Relaxed structures from a DFT study of the etch step (*Si)3SiH + HBr(g) → (*Si)3SiBr + H2(g) (HBr replacing H) on Si(111), with one H on each top Si atom

They can include metastable forms and reference structures, such as a clean host or a free molecule. Learned potentials proposed many of the starting structures, and made any amorphous part.

A slab (BrH19Si54), relaxed in r2SCAN+rVV10 with the first 27 atoms held:
74
Lattice="11.531 0 0 -5.7655 9.9861 0 0 0 25" pbc="T T F"
H 1.922 1.11 6
H 5.765 1.11 6
H 9.609 1.11 6
H 0 4.438 6
H 3.844 4.438 6
H 7.687 4.438 6
H -1.922 7.767 6
H 1.922 7.767 6
H 5.766 7.767 6
Si 1.922 1.11 7.496
Si 5.765 1.11 7.496
Si 9.609 1.11 7.496
Si 0 4.438 7.496
Si 3.844 4.438 7.496
Si 7.687 4.438 7.496
Si -1.922 7.767 7.496
Si 1.922 7.767 7.496
Si 5.766 7.767 7.496
Si 0 0 8.28
Si 3.844 0 8.28
Si 7.687 0 8.28
Si -1.922 3.329 8.28
Si 1.922 3.329 8.28
Si 5.766 3.329 8.28
Si -3.844 6.657 8.28
Si 0 6.657 8.28
Si 3.844 6.657 8.28
Si 0 0 10.629
Si 7.688 0 10.629
Si -1.921 3.328 10.63
Si 1.921 3.328 10.63
Si 5.767 3.328 10.629
Si -3.842 6.657 10.629
Si 0 6.657 10.63
Si 3.844 6.658 10.63
Si -1.921 9.984 10.628
Si 0.001 2.219 11.417
Si 3.845 2.217 11.412
Si 7.689 2.218 11.418
Si -1.921 5.547 11.419
Si 1.923 5.548 11.416
Si 5.767 5.548 11.414
Si -3.843 8.876 11.416
Si 0.001 8.876 11.416
Si 3.845 8.877 11.417
Si 0 2.218 13.769
Si 3.845 2.209 13.762
Si 7.689 2.218 13.769
Si -1.921 5.547 13.771
Si 1.918 5.551 13.769
Si 5.772 5.551 13.765
Si -3.841 8.875 13.766
Si 0 8.875 13.766
Si 3.845 8.876 13.769
Si 1.922 1.107 14.53
Si 5.769 1.107 14.531
Si 9.611 1.108 14.533
Si 0.001 4.436 14.534
Si 3.846 4.433 14.503
Si 7.688 4.436 14.533
Si -1.92 7.766 14.532
Si 1.923 7.77 14.532
Si 5.768 7.769 14.531
H 1.927 1.107 16.025
H 5.763 1.109 16.026
H 9.612 1.106 16.028
H 0.005 4.437 16.03
H 3.855 4.409 16.006
H 7.684 4.438 16.029
H -1.92 7.769 16.027
H 1.919 7.772 16.027
H 5.772 7.765 16.026
H 3.839 5.739 17.32
Br 3.733 6.519 18.509

A slab (BrH19Si54), relaxed in r2SCAN+rVV10 with the first 27 atoms held:
74
Lattice="11.531 0 0 -5.7655 9.9861 0 0 0 25" pbc="T T F"
H 1.922 1.11 6
H 5.765 1.11 6
H 9.609 1.11 6
H 0 4.438 6
H 3.844 4.438 6
H 7.687 4.438 6
H -1.922 7.767 6
H 1.922 7.767 6
H 5.766 7.767 6
Si 1.922 1.11 7.496
Si 5.765 1.11 7.496
Si 9.609 1.11 7.496
Si 0 4.438 7.496
Si 3.844 4.438 7.496
Si 7.687 4.438 7.496
Si -1.922 7.767 7.496
Si 1.922 7.767 7.496
Si 5.766 7.767 7.496
Si 0 0 8.28
Si 3.844 0 8.28
Si 7.687 0 8.28
Si -1.922 3.329 8.28
Si 1.922 3.329 8.28
Si 5.766 3.329 8.28
Si -3.844 6.657 8.28
Si 0 6.657 8.28
Si 3.844 6.657 8.28
Si 0 0 10.629
Si 7.688 0 10.629
Si -1.922 3.329 10.63
Si 1.921 3.328 10.629
Si 5.767 3.329 10.63
Si -3.843 6.657 10.63
Si -0.001 6.658 10.63
Si 3.844 6.658 10.63
Si -1.92 9.984 10.628
Si 0 2.218 11.417
Si 3.845 2.217 11.411
Si 7.689 2.219 11.418
Si -1.922 5.547 11.418
Si 1.922 5.548 11.414
Si 5.766 5.548 11.418
Si -3.842 8.877 11.414
Si 0.002 8.876 11.418
Si 3.844 8.877 11.416
Si 0 2.218 13.769
Si 3.845 2.209 13.761
Si 7.69 2.219 13.77
Si -1.922 5.548 13.771
Si 1.915 5.551 13.765
Si 5.771 5.553 13.772
Si -3.84 8.877 13.763
Si 0.002 8.875 13.77
Si 3.845 8.877 13.766
Si 1.922 1.108 14.529
Si 5.769 1.108 14.531
Si 9.611 1.107 14.534
Si -0.001 4.436 14.532
Si 3.842 4.434 14.501
Si 7.688 4.437 14.536
Si -1.921 7.767 14.532
Si 1.926 7.768 14.534
Si 5.77 7.775 14.53
H 1.928 1.108 16.024
H 5.763 1.112 16.027
H 9.612 1.101 16.029
H 0.003 4.437 16.027
H 3.826 4.406 16.004
H 7.686 4.438 16.032
H -1.924 7.769 16.027
H 1.931 7.762 16.029
H 5.776 7.784 16.023
H 4.341 5.49 17.374
Br 4.67 6.223 18.554

A slab (BrH17Si54), relaxed in r2SCAN+rVV10 with the first 27 atoms held:
72
Lattice="11.531 0 0 -5.7655 9.9861 0 0 0 25" pbc="T T F"
H 1.922 1.11 6
H 5.765 1.11 6
H 9.609 1.11 6
H 0 4.438 6
H 3.844 4.438 6
H 7.687 4.438 6
H -1.922 7.767 6
H 1.922 7.767 6
H 5.766 7.767 6
Si 1.922 1.11 7.496
Si 5.765 1.11 7.496
Si 9.609 1.11 7.496
Si 0 4.438 7.496
Si 3.844 4.438 7.496
Si 7.687 4.438 7.496
Si -1.922 7.767 7.496
Si 1.922 7.767 7.496
Si 5.766 7.767 7.496
Si 0 0 8.28
Si 3.844 0 8.28
Si 7.687 0 8.28
Si -1.922 3.329 8.28
Si 1.922 3.329 8.28
Si 5.766 3.329 8.28
Si -3.844 6.657 8.28
Si 0 6.657 8.28
Si 3.844 6.657 8.28
Si 0 0 10.63
Si 7.688 0 10.63
Si -1.922 3.328 10.63
Si 1.921 3.328 10.629
Si 5.767 3.328 10.629
Si -3.841 6.658 10.629
Si -0.002 6.659 10.628
Si 3.844 6.659 10.629
Si -1.922 9.983 10.628
Si 0 2.219 11.419
Si 3.844 2.218 11.41
Si 7.689 2.218 11.419
Si -1.921 5.547 11.418
Si 1.922 5.548 11.41
Si 5.767 5.548 11.41
Si -3.844 8.876 11.418
Si 0.002 8.877 11.418
Si 3.844 8.877 11.419
Si 0 2.219 13.771
Si 3.845 2.206 13.763
Si 7.688 2.219 13.771
Si -1.921 5.547 13.77
Si 1.911 5.554 13.763
Si 5.777 5.553 13.763
Si -3.843 8.876 13.77
Si 0 8.877 13.769
Si 3.844 8.877 13.771
Si 1.92 1.109 14.537
Si 5.77 1.108 14.538
Si 9.61 1.109 14.534
Si -0.001 4.436 14.537
Si 3.845 4.438 14.48
Si 7.69 4.436 14.538
Si -1.92 7.766 14.533
Si 1.923 7.769 14.536
Si 5.766 7.768 14.537
H 1.924 1.106 16.031
H 5.765 1.103 16.032
H 9.61 1.11 16.03
H -0.002 4.44 16.031
H 7.691 4.441 16.032
H -1.92 7.766 16.028
H 1.917 7.767 16.031
H 5.772 7.765 16.031
Br 3.845 4.437 16.738
